Relaxed structures: Pnnm Pd2B(010) on Cmce Ba5Sb4(100)

6 cells of Pd2B(010) on 1 of Ba5Sb4(100), with [100] along [010]; the film is strained by −3.2% and −3.6% in the plane and +5.1% along its normal. The learned potential PET-MAD placed the film on the substrate, for up to three pairs of terminations. DFT then relaxed up to 6 Å on each side of the interface, with the rest of the substrate held and the rest of the film rigid, and the same atoms of each slab alone.

The interface (30 B, 30 Ba, 60 Pd and 24 Sb atoms), relaxed in r2SCAN+rVV10:
144
Lattice="9.0642 0 0 0 9.1066 0 0 0 51.84" pbc="T T F"
Sb 9.062 -0.001 6.627
Sb 4.533 4.553 6.63
Ba 2.857 1.688 7.519
Ba 7.39 2.866 7.526
Ba 1.677 6.245 7.52
Ba 6.205 7.418 7.526
Sb 5.549 1.024 10.024
Sb 1.018 3.528 10.022
Sb 8.053 5.58 10.024
Sb 3.52 8.085 10.029
Ba 4.533 4.554 10.117
Ba 9.063 9.105 10.116
Ba 2.992 1.511 12.664
Ba 7.524 3.042 12.664
Ba 1.54 6.064 12.664
Ba 6.072 7.596 12.664
Sb 0 0 13.599
Sb 4.532 4.553 13.599
Sb 4.532 0 15.43
Sb 0 4.553 15.43
Ba 7.524 1.511 16.365
Ba 2.992 3.042 16.365
Ba 6.072 6.064 16.365
Ba 1.54 7.596 16.365
Ba 4.532 0 18.968
Sb 1.024 1.03 18.968
Sb 5.556 3.524 18.968
Ba 0 4.553 18.968
Sb 3.509 5.583 18.968
Sb 8.041 8.077 18.968
Ba 7.524 1.511 21.57
Ba 2.992 3.042 21.57
Ba 6.072 6.064 21.57
Ba 1.54 7.596 21.57
Sb 4.532 0 22.505
Sb 0 4.553 22.505
Sb 0 0 24.336
Sb 4.532 4.553 24.336
Ba 2.992 1.511 25.271
Ba 7.524 3.042 25.271
Ba 1.54 6.064 25.271
Ba 6.072 7.596 25.271
Ba 4.538 4.633 27.819
Sb 8.015 5.616 27.846
Sb 3.483 8.046 27.846
Ba 0.006 9.027 27.819
Sb 5.609 0.99 27.854
Sb 1.077 3.564 27.855
Ba 3.011 1.661 30.135
Ba 7.542 2.895 30.135
Ba 1.083 6.051 30.783
Ba 5.615 7.612 30.782
Sb 0.349 0.28 31.559
Sb 4.88 4.279 31.559
Pd 7.402 5.195 32.784
Pd 2.87 8.472 32.784
Pd 3.06 5.434 33.045
Pd 7.59 8.235 33.043
Pd 7.697 2.01 33.077
Pd 3.165 2.551 33.076
B 1.942 0.918 33.67
B 6.474 3.643 33.67
B 6.399 0.619 33.825
B 1.868 3.943 33.825
B 6.46 6.7 33.832
B 1.928 6.968 33.833
Pd 0.65 5.439 34.448
Pd 5.182 8.229 34.448
Pd 5.369 2.202 34.64
Pd 0.838 2.359 34.641
Pd 5.335 5.204 34.677
Pd 0.802 8.464 34.676
Pd 3.086 0.785 35.521
Pd 7.619 3.777 35.521
Pd 3.007 6.841 35.638
Pd 7.54 6.827 35.637
Pd 7.524 0.718 35.696
Pd 2.992 3.844 35.696
B 8.703 5.305 36.414
B 4.171 8.363 36.414
B 4.157 2.292 36.461
B 8.69 2.269 36.461
B 4.184 5.327 36.498
B 8.716 8.342 36.498
Pd 0.822 0.774 37.283
Pd 5.28 0.758 37.331
Pd 0.748 3.804 37.331
Pd 5.354 3.788 37.283
Pd 0.785 6.809 37.308
Pd 5.318 6.859 37.308
Pd 3.052 2.288 38.298
Pd 7.584 2.274 38.298
Pd 3.073 5.319 38.331
Pd 7.575 5.316 38.281
Pd 3.043 8.353 38.281
Pd 7.605 8.35 38.331
B 1.901 0.763 39.142
B 6.433 0.763 39.142
B 1.901 3.799 39.142
B 6.433 3.799 39.142
B 1.901 6.834 39.142
B 6.433 6.834 39.142
Pd 0.754 2.28 39.994
Pd 5.287 2.28 39.994
Pd 0.754 5.315 39.994
Pd 5.287 5.315 39.994
Pd 0.754 8.351 39.994
Pd 5.287 8.351 39.994
Pd 3.024 0.762 40.978
Pd 7.556 0.762 40.978
Pd 3.024 3.797 40.978
Pd 7.556 3.797 40.978
Pd 3.024 6.833 40.978
Pd 7.556 6.833 40.978
B 4.16 2.28 41.837
B 8.692 2.28 41.837
B 4.16 5.315 41.837
B 8.692 5.315 41.837
B 4.16 8.351 41.837
B 8.692 8.351 41.837
Pd 0.795 0.762 42.645
Pd 5.327 0.762 42.645
Pd 0.795 3.798 42.645
Pd 5.327 3.798 42.645
Pd 0.795 6.833 42.645
Pd 5.327 6.833 42.645
Pd 3.065 2.28 43.71
Pd 7.597 2.28 43.71
Pd 3.065 5.315 43.71
Pd 7.597 5.315 43.71
Pd 3.065 8.351 43.71
Pd 7.597 8.351 43.71
B 1.909 0.761 44.537
B 6.442 0.761 44.537
B 1.909 3.797 44.537
B 6.442 3.797 44.537
B 1.909 6.832 44.537
B 6.442 6.832 44.537
Pd 0.765 2.278 45.232
Pd 5.298 2.278 45.232
Pd 0.765 5.314 45.232
Pd 5.298 5.314 45.232
Pd 0.765 8.35 45.232
Pd 5.298 8.35 45.232

The strained slab of Pnnm Pd2B(010) alone (30 B and 60 Pd atoms), relaxed in r2SCAN+rVV10:
90
Lattice="9.0642 0 0 0 9.1066 0 0 0 25.6" pbc="T T F"
Pd 3.076 2.282 6.755
Pd 7.608 2.282 6.754
Pd 3.076 5.318 6.755
Pd 7.608 5.318 6.754
Pd 3.075 8.353 6.754
Pd 7.608 8.353 6.755
B 1.905 0.764 7.427
B 6.437 0.764 7.427
B 1.905 3.8 7.427
B 6.437 3.8 7.427
B 1.904 6.835 7.427
B 6.436 6.835 7.427
Pd 0.779 2.282 8.271
Pd 5.312 2.282 8.272
Pd 0.779 5.318 8.271
Pd 5.312 5.317 8.272
Pd 0.78 8.353 8.273
Pd 5.311 8.353 8.271
Pd 3.047 0.764 9.278
Pd 7.579 0.764 9.278
Pd 3.046 3.8 9.278
Pd 7.579 3.8 9.278
Pd 3.047 6.835 9.277
Pd 7.579 6.836 9.277
B 4.184 2.282 10.128
B 8.716 2.282 10.127
B 4.184 5.318 10.128
B 8.716 5.318 10.127
B 4.184 8.353 10.127
B 8.716 8.353 10.128
Pd 0.816 0.765 10.951
Pd 5.348 0.764 10.951
Pd 0.816 3.8 10.951
Pd 5.348 3.8 10.951
Pd 0.816 6.836 10.951
Pd 5.348 6.836 10.951
Pd 3.074 2.283 11.958
Pd 7.606 2.283 11.957
Pd 3.074 5.318 11.958
Pd 7.606 5.318 11.957
Pd 3.074 8.354 11.957
Pd 7.606 8.354 11.958
B 1.919 0.765 12.794
B 6.451 0.765 12.794
B 1.919 3.801 12.794
B 6.451 3.801 12.794
B 1.919 6.836 12.794
B 6.451 6.836 12.794
Pd 0.773 2.282 13.647
Pd 5.305 2.282 13.647
Pd 0.773 5.317 13.647
Pd 5.305 5.317 13.647
Pd 0.773 8.353 13.647
Pd 5.305 8.353 13.647
Pd 3.042 0.764 14.631
Pd 7.574 0.764 14.631
Pd 3.042 3.799 14.631
Pd 7.574 3.799 14.631
Pd 3.042 6.835 14.631
Pd 7.574 6.835 14.631
B 4.178 2.281 15.49
B 8.71 2.281 15.49
B 4.178 5.317 15.49
B 8.71 5.317 15.49
B 4.178 8.352 15.49
B 8.71 8.352 15.49
Pd 0.813 0.764 16.297
Pd 5.345 0.764 16.297
Pd 0.813 3.8 16.297
Pd 5.345 3.8 16.297
Pd 0.813 6.835 16.297
Pd 5.345 6.835 16.297
Pd 3.083 2.281 17.363
Pd 7.615 2.281 17.363
Pd 3.083 5.317 17.363
Pd 7.615 5.317 17.363
Pd 3.083 8.352 17.363
Pd 7.615 8.352 17.363
B 1.928 0.763 18.19
B 6.46 0.763 18.19
B 1.928 3.799 18.19
B 6.46 3.799 18.19
B 1.928 6.834 18.19
B 6.46 6.834 18.19
Pd 0.784 2.28 18.885
Pd 5.316 2.28 18.885
Pd 0.784 5.316 18.885
Pd 5.316 5.316 18.885
Pd 0.784 8.351 18.885
Pd 5.316 8.351 18.885
